Relaxed surfaces of Mn2Al2Ge (P4/nmm)

Miller indices refer to the conventional cell with roughly a = 3.9 Å, c = 9.4 Å. A slab's termination, or an adsorbate's site, needn't be the most stable one. Unless it was free, the lattice is the bulk crystal's, which may come from another functional.

A (001) slab (8 Al, 4 Ge and 8 Mn atoms), relaxed in r2SCAN:
20
Lattice="3.9417 0 0 0 3.9417 0 0 0 30.8319" pbc="T T F"
Al 1.971 0 7.024
Ge 0 1.971 6.96
Mn 0 0 8.852
Mn 1.971 1.971 8.852
Al 1.971 0 10.646
Al 0 1.971 10.671
Mn 0 0 12.432
Mn 1.971 1.971 12.432
Ge 1.971 0 14.115
Al 0 1.971 14.202
Al 1.971 0 16.628
Ge 0 1.971 16.716
Mn 0 0 18.399
Mn 1.971 1.971 18.399
Al 1.971 0 20.16
Al 0 1.971 20.185
Mn 0 0 21.981
Mn 1.971 1.971 21.981
Al 0 1.971 23.808
Ge 1.971 0 23.875

A (112) slab (20 Al, 10 Ge and 20 Mn atoms), relaxed in r2SCAN:
50
Lattice="5.5744 0 0 0 11.0024 0 0 0 25.2102" pbc="T T F"
Ge 4.181 2.154 7.117
Al 1.394 2.284 7.335
Mn 2.797 0.094 7.518
Mn 5.565 0.094 7.518
Al 1.394 8.874 7.708
Al 4.181 8.863 7.678
Mn 2.807 6.65 8.092
Mn 5.555 6.65 8.092
Al 4.181 4.405 8.272
Ge 1.394 4.567 8.333
Ge 1.394 0.8 9.623
Al 4.181 0.972 9.611
Mn 2.797 9.691 9.925
Mn 5.565 9.691 9.925
Al 1.394 7.503 10.211
Al 4.181 7.483 10.199
Mn 2.792 5.264 10.511
Mn 5.57 5.264 10.511
Al 1.394 3.056 10.732
Ge 4.181 3.135 10.839
Ge 4.181 10.423 11.983
Al 1.394 10.487 12.04
Mn 2.791 8.261 12.316
Mn 5.57 8.261 12.316
Al 1.394 6.052 12.597
Al 4.181 6.068 12.613
Mn 0.004 3.858 12.894
Mn 2.783 3.858 12.894
Al 4.181 1.632 13.17
Ge 1.394 1.697 13.227
Ge 1.394 8.984 14.371
Al 4.181 9.064 14.478
Mn 0.005 6.856 14.699
Mn 2.783 6.856 14.699
Al 1.394 4.637 15.012
Al 4.181 4.617 15
Mn 0.01 2.428 15.286
Mn 2.778 2.428 15.286
Al 1.394 0.145 15.599
Ge 4.181 0.317 15.588
Ge 4.181 7.553 16.877
Al 1.394 7.716 16.939
Mn 0.019 5.471 17.118
Mn 2.768 5.471 17.118
Al 4.181 3.247 17.502
Al 1.394 3.257 17.532
Mn 0.009 1.024 17.692
Mn 2.778 1.024 17.692
Al 4.181 9.836 17.875
Ge 1.394 9.966 18.094
